Relaxed structures: Fm-3m NaF(100) on Fm-3m BaTe(100)

9 cells of NaF(100) on 4 of BaTe(100), with [01-1] along [011]; the film is strained by +3.0% and +3.0% in the plane and −0.8% along its normal. The learned potential PET-MAD placed the film on the substrate, for up to three pairs of terminations. DFT then relaxed up to 6 Å on each side of the interface, with the rest of the substrate held and the rest of the film rigid, and the same atoms of each slab alone.

The interface (24 Ba, 72 F, 72 Na and 24 Te atoms), relaxed in r2SCAN+rVV10:
192
Lattice="9.9285 0 0 0 9.9285 0 0 0 50.4" pbc="T T F"
Te 0.005 0.005 6.961
Te 4.969 0.005 6.961
Ba 2.488 2.485 7.04
Ba 7.453 2.485 7.04
Te 0.005 4.969 6.961
Te 4.969 4.969 6.961
Ba 2.488 7.449 7.04
Ba 7.453 7.449 7.04
Ba 0.006 0.006 10.441
Ba 4.971 0.006 10.441
Ba 0.006 4.97 10.441
Ba 4.971 4.97 10.441
Te 2.486 2.489 10.462
Te 7.45 2.489 10.462
Te 2.486 7.453 10.462
Te 7.45 7.453 10.462
Te 0 0 13.963
Te 4.964 0 13.963
Ba 2.482 2.482 13.963
Ba 7.446 2.482 13.963
Te 0 4.964 13.963
Te 4.964 4.964 13.963
Ba 2.482 7.446 13.963
Ba 7.446 7.446 13.963
Ba 0 0 17.473
Ba 4.964 0 17.473
Te 2.482 2.482 17.473
Te 7.446 2.482 17.473
Ba 0 4.964 17.473
Ba 4.964 4.964 17.473
Te 2.482 7.446 17.473
Te 7.446 7.446 17.473
Ba 2.489 2.481 20.901
Ba 7.453 2.481 20.98
Te 0.004 4.966 20.99
Te 4.973 4.966 20.99
Ba 2.488 7.446 20.981
Ba 7.453 7.445 21.029
Te 0.004 9.926 20.991
Te 4.973 9.925 20.99
Te 2.494 2.482 24.268
Ba 0.052 0.039 24.49
Ba 4.937 0.04 24.49
Te 7.459 2.482 24.473
Ba 0.053 4.924 24.489
Ba 4.937 4.923 24.488
Te 2.494 7.446 24.473
Te 7.458 7.446 24.595
F 0.7 0.682 27.224
F 4.305 0.682 27.222
F 0.699 4.288 27.222
F 4.305 4.287 27.222
Na 2.502 2.484 27.275
Na 5.948 2.485 27.446
Na 8.985 2.486 27.446
Na 2.502 5.93 27.445
Na 2.503 8.968 27.445
F 7.468 0.747 27.693
F 7.468 4.223 27.692
Na 5.917 5.899 27.703
Na 9.018 5.899 27.705
F 0.765 7.45 27.694
F 4.242 7.45 27.691
Na 5.918 8.999 27.705
Na 9.019 9 27.709
F 7.469 7.449 27.944
F 2.507 2.486 29.594
Na 0.843 0.823 29.741
Na 4.17 0.823 29.739
Na 0.843 4.15 29.743
Na 4.17 4.149 29.739
F 5.777 2.487 29.776
F 9.165 2.487 29.777
F 2.507 5.757 29.776
F 2.506 9.145 29.776
Na 7.471 0.838 29.886
Na 7.471 4.137 29.884
F 5.793 5.774 29.934
F 9.148 5.774 29.936
Na 0.857 7.45 29.886
Na 4.154 7.451 29.885
F 5.793 9.128 29.935
F 9.148 9.129 29.937
Na 7.468 7.451 30.046
F 0.875 0.853 32.082
F 4.145 0.852 32.082
F 7.474 0.854 32.132
Na 2.51 2.487 32.064
Na 5.801 2.488 32.094
Na 9.146 2.488 32.095
F 0.875 4.123 32.082
F 4.146 4.123 32.081
F 7.474 4.122 32.132
Na 2.511 5.779 32.094
Na 5.8 5.777 32.149
Na 9.147 5.777 32.149
F 0.876 7.452 32.132
F 4.145 7.452 32.132
Na 2.509 9.125 32.094
F 7.474 7.452 32.202
Na 5.799 9.125 32.151
Na 9.146 9.124 32.151
Na 0.857 0.834 34.388
Na 4.167 0.834 34.388
Na 7.476 0.834 34.388
F 2.512 2.489 34.388
F 5.821 2.489 34.388
F 9.131 2.489 34.388
Na 0.857 4.143 34.388
Na 4.167 4.143 34.388
Na 7.476 4.143 34.388
F 2.512 5.798 34.388
F 5.821 5.798 34.388
F 9.131 5.798 34.388
Na 0.857 7.453 34.388
Na 4.167 7.453 34.388
Na 7.476 7.453 34.388
F 2.512 9.108 34.388
F 5.821 9.108 34.388
F 9.131 9.108 34.388
F 0.857 0.834 36.642
F 4.167 0.834 36.642
F 7.476 0.834 36.642
Na 2.512 2.489 36.642
Na 5.821 2.489 36.642
Na 9.131 2.489 36.642
F 0.857 4.143 36.642
F 4.167 4.143 36.642
F 7.476 4.143 36.642
Na 2.512 5.798 36.642
Na 5.821 5.798 36.642
Na 9.131 5.798 36.642
F 0.857 7.453 36.642
F 4.167 7.453 36.642
F 7.476 7.453 36.642
Na 2.512 9.108 36.642
Na 5.821 9.108 36.642
Na 9.131 9.108 36.642
Na 0.857 0.834 38.896
Na 4.167 0.834 38.896
Na 7.476 0.834 38.896
F 2.512 2.489 38.896
F 5.821 2.489 38.896
F 9.131 2.489 38.896
Na 0.857 4.143 38.896
Na 4.167 4.143 38.896
Na 7.476 4.143 38.896
F 2.512 5.798 38.896
F 5.821 5.798 38.896
F 9.131 5.798 38.896
Na 0.857 7.453 38.896
Na 4.167 7.453 38.896
Na 7.476 7.453 38.896
F 2.512 9.108 38.896
F 5.821 9.108 38.896
F 9.131 9.108 38.896
F 0.864 0.837 41.164
F 4.173 0.837 41.164
F 7.482 0.837 41.164
Na 2.518 2.492 41.168
Na 5.828 2.492 41.168
Na 9.137 2.492 41.168
F 0.864 4.146 41.164
F 4.173 4.146 41.164
F 7.482 4.146 41.164
Na 2.518 5.801 41.168
Na 5.828 5.801 41.168
Na 9.137 5.801 41.168
F 0.864 7.456 41.164
F 4.173 7.456 41.164
F 7.482 7.456 41.164
Na 2.518 9.111 41.168
Na 5.828 9.111 41.168
Na 9.137 9.111 41.168
Na 0.857 0.831 43.422
Na 4.167 0.831 43.422
Na 7.476 0.831 43.422
Na 0.857 4.141 43.422
Na 4.167 4.141 43.422
Na 7.476 4.141 43.422
Na 0.857 7.45 43.422
Na 4.167 7.45 43.422
Na 7.476 7.45 43.422
F 2.514 2.487 43.453
F 5.823 2.487 43.453
F 9.133 2.487 43.453
F 2.514 5.796 43.453
F 5.823 5.796 43.453
F 9.133 5.796 43.453
F 2.514 9.106 43.453
F 5.823 9.106 43.453
F 9.133 9.106 43.453

The strained slab of Fm-3m NaF(100) alone (72 F and 72 Na atoms), relaxed in r2SCAN+rVV10:
144
Lattice="9.9285 0 0 0 9.9285 0 0 0 30.24" pbc="T T F"
F 0.865 0.828 7.173
F 4.173 0.831 7.178
F 7.483 0.828 7.175
Na 2.517 2.482 7.208
Na 5.827 2.486 7.21
Na 9.137 2.481 7.205
F 0.862 4.137 7.177
F 4.172 4.14 7.177
F 7.482 4.14 7.175
Na 2.516 5.791 7.208
Na 5.826 5.795 7.207
Na 9.13 5.791 7.211
F 0.863 7.446 7.177
F 7.482 7.448 7.177
F 4.174 7.451 7.175
Na 2.518 9.102 7.208
Na 5.828 9.102 7.207
Na 9.136 9.098 7.206
Na 0.864 0.83 9.461
Na 4.172 0.834 9.463
Na 7.481 0.836 9.462
F 2.517 2.488 9.467
F 5.83 2.491 9.465
F 9.138 2.488 9.467
Na 0.861 4.14 9.464
Na 4.17 4.143 9.464
Na 7.483 4.149 9.463
F 2.517 5.798 9.466
F 5.828 5.8 9.467
F 9.137 5.795 9.467
Na 0.861 7.448 9.462
Na 4.171 7.455 9.463
Na 7.481 7.456 9.463
F 2.517 9.106 9.467
F 5.827 9.109 9.467
F 9.138 9.107 9.464
F 0.865 0.835 11.734
F 4.174 0.834 11.734
F 7.484 0.835 11.735
Na 2.517 2.488 11.734
Na 5.83 2.488 11.734
Na 9.136 2.488 11.734
F 0.865 4.145 11.736
F 4.174 4.143 11.733
F 7.484 4.145 11.734
Na 2.519 5.798 11.732
Na 5.826 5.799 11.736
Na 9.139 5.797 11.735
F 0.866 7.454 11.735
F 4.176 7.453 11.734
F 7.487 7.455 11.734
Na 2.515 9.106 11.734
Na 5.826 9.109 11.736
Na 9.139 9.108 11.735
Na 0.865 0.836 14.003
Na 4.175 0.836 14.003
Na 7.484 0.836 14.003
F 2.52 2.491 14.003
F 5.829 2.491 14.003
F 9.139 2.491 14.003
Na 0.865 4.145 14.003
Na 4.175 4.145 14.003
Na 7.484 4.145 14.003
F 2.52 5.8 14.003
F 5.829 5.8 14.003
F 9.139 5.8 14.003
Na 0.865 7.455 14.003
Na 4.175 7.455 14.003
Na 7.484 7.455 14.003
F 2.52 9.11 14.003
F 5.829 9.11 14.003
F 9.139 9.11 14.003
F 0.865 0.836 16.256
F 4.175 0.836 16.256
F 7.484 0.836 16.256
Na 2.52 2.491 16.256
Na 5.829 2.491 16.256
Na 9.139 2.491 16.256
F 0.865 4.145 16.256
F 4.175 4.145 16.256
F 7.484 4.145 16.256
Na 2.52 5.8 16.256
Na 5.829 5.8 16.256
Na 9.139 5.8 16.256
F 0.865 7.455 16.256
F 4.175 7.455 16.256
F 7.484 7.455 16.256
Na 2.52 9.11 16.256
Na 5.829 9.11 16.256
Na 9.139 9.11 16.256
Na 0.865 0.836 18.51
Na 4.175 0.836 18.51
Na 7.484 0.836 18.51
F 2.52 2.491 18.51
F 5.829 2.491 18.51
F 9.139 2.491 18.51
Na 0.865 4.145 18.51
Na 4.175 4.145 18.51
Na 7.484 4.145 18.51
F 2.52 5.8 18.51
F 5.829 5.8 18.51
F 9.139 5.8 18.51
Na 0.865 7.455 18.51
Na 4.175 7.455 18.51
Na 7.484 7.455 18.51
F 2.52 9.11 18.51
F 5.829 9.11 18.51
F 9.139 9.11 18.51
F 0.872 0.839 20.779
F 4.181 0.839 20.779
F 7.491 0.839 20.779
Na 2.526 2.494 20.782
Na 5.836 2.494 20.782
Na 9.145 2.494 20.782
F 0.872 4.149 20.779
F 4.181 4.149 20.779
F 7.491 4.149 20.779
Na 2.526 5.803 20.782
Na 5.836 5.803 20.782
Na 9.145 5.803 20.782
F 0.872 7.458 20.779
F 4.181 7.458 20.779
F 7.491 7.458 20.779
Na 2.526 9.113 20.782
Na 5.836 9.113 20.782
Na 9.145 9.113 20.782
Na 0.866 0.833 23.036
Na 4.175 0.833 23.036
Na 7.484 0.833 23.036
Na 0.866 4.143 23.036
Na 4.175 4.143 23.036
Na 7.484 4.143 23.036
Na 0.866 7.452 23.036
Na 4.175 7.452 23.036
Na 7.484 7.452 23.036
F 2.522 2.489 23.067
F 5.831 2.489 23.067
F 9.141 2.489 23.067
F 2.522 5.798 23.067
F 5.831 5.798 23.067
F 9.141 5.798 23.067
F 2.522 9.108 23.067
F 5.831 9.108 23.067
F 9.141 9.108 23.067
